Relaxed structures from a DFT study of gaseous SnMe3(NCO); name: (isocyanato)trimethyltin

They can include metastable forms and fragments. An ion may have rearranged or come apart. Learned potentials proposed many of the starting structures.

The neutral form of SnMe3(NCO) (4 C, 9 H, 1 N, 1 O and 1 Sn atoms, singlet), relaxed in ωB97X-D3(BJ):
16
pbc="F F F"
Sn -0.068 0.152 -0.016
C 1.959 -0.179 -0.547
H 2.037 -1.052 -1.212
H 2.559 -0.369 0.355
H 2.374 0.697 -1.067
C -0.346 1.663 1.442
H 0.287 1.46 2.318
H -1.396 1.68 1.765
H -0.084 2.652 1.038
C -1.375 0.318 -1.676
H -2.418 0.347 -1.329
H -1.251 -0.548 -2.342
H -1.167 1.235 -2.247
O -0.094 -3.808 1.427
C -0.354 -2.689 1.165
N -0.665 -1.558 0.927

The cation of SnMe3(NCO) (4 C, 9 H, 1 N, 1 O and 1 Sn atoms, charge +1, doublet), relaxed in ωB97X-D3(BJ):
16
pbc="F F F"
Sn 0.368 0.114 0.257
C 2.127 0.566 -0.781
H 2.317 -0.233 -1.511
H 2.95 0.593 -0.051
H 2.046 1.54 -1.281
C -0.853 1.233 1.547
H -0.324 1.338 2.507
H -1.796 0.694 1.708
H -1.045 2.228 1.124
C -1.146 -0.02 -1.697
H -2.07 -0.293 -1.174
H -0.613 -0.809 -2.239
H -1.036 1.014 -2.044
O -0.899 -3.487 1.799
C -0.33 -2.652 1.23
N 0.304 -1.824 0.606

The anion of SnMe3(NCO) (4 C, 9 H, 1 N, 1 O and 1 Sn atoms, charge -1, doublet), relaxed in ωB97X-D3(BJ):
16
pbc="F F F"
Sn 0.286 -0.347 0.061
C 2.165 0.469 -0.885
H 2.476 -0.156 -1.739
H 2.987 0.507 -0.152
H 1.95 1.492 -1.244
C -0.109 1.29 1.426
H 0.593 1.282 2.276
H -1.134 1.196 1.815
H -0.002 2.253 0.898
C -1.077 0.032 -1.581
H -2.112 -0.071 -1.223
H -0.918 -0.68 -2.408
H -0.922 1.054 -1.969
O -1.428 -3.892 2.012
C -1.388 -2.77 1.572
N -1.367 -1.659 1.142

The neutral form of SnMe2(NCO) (3 C, 6 H, 1 N, 1 O and 1 Sn atoms, doublet), relaxed in ωB97X-D3(BJ):
12
pbc="F F F"
Sn 0.374 0.465 0.503
C 1.529 -1.291 0.065
H 2.431 -1.022 -0.483
H 0.91 -1.944 -0.554
H 1.802 -1.809 0.986
C -1.522 -0.017 1.386
H -1.383 -0.473 2.367
H -2.131 0.881 1.484
H -2.023 -0.723 0.721
O 0.17 2.83 -2.96
C 0.017 1.992 -2.153
N -0.176 1.111 -1.363

The cation of SnMe2(NCO) (3 C, 6 H, 1 N, 1 O and 1 Sn atoms, charge +1, singlet), relaxed in ωB97X-D3(BJ):
12
pbc="F F F"
Sn -0.109 -0.051 0.189
C 1.633 -1.165 -0.166
H 2.463 -0.465 -0.285
H 1.495 -1.719 -1.096
H 1.822 -1.847 0.661
C -1.577 0.038 1.675
H -1.436 -0.754 2.408
H -1.505 1.018 2.152
H -2.548 -0.048 1.186
O 0.329 2.075 -3.263
C -0.053 1.657 -2.26
N -0.513 1.261 -1.201

The anion of SnMe2(NCO) (3 C, 6 H, 1 N, 1 O and 1 Sn atoms, charge -1, singlet), relaxed in ωB97X-D3(BJ):
12
pbc="F F F"
Sn 0.487 -1.047 -0.449
C 0.564 0.855 -1.577
H 1.596 1.167 -1.767
H 0.056 1.642 -1.012
H 0.06 0.734 -2.543
C -1.675 -0.851 -0.025
H -2.003 -1.573 0.729
H -1.892 0.159 0.336
H -2.251 -1.028 -0.942
O 2.34 0.027 3.415
C 1.689 -0.03 2.409
N 1.029 -0.055 1.425
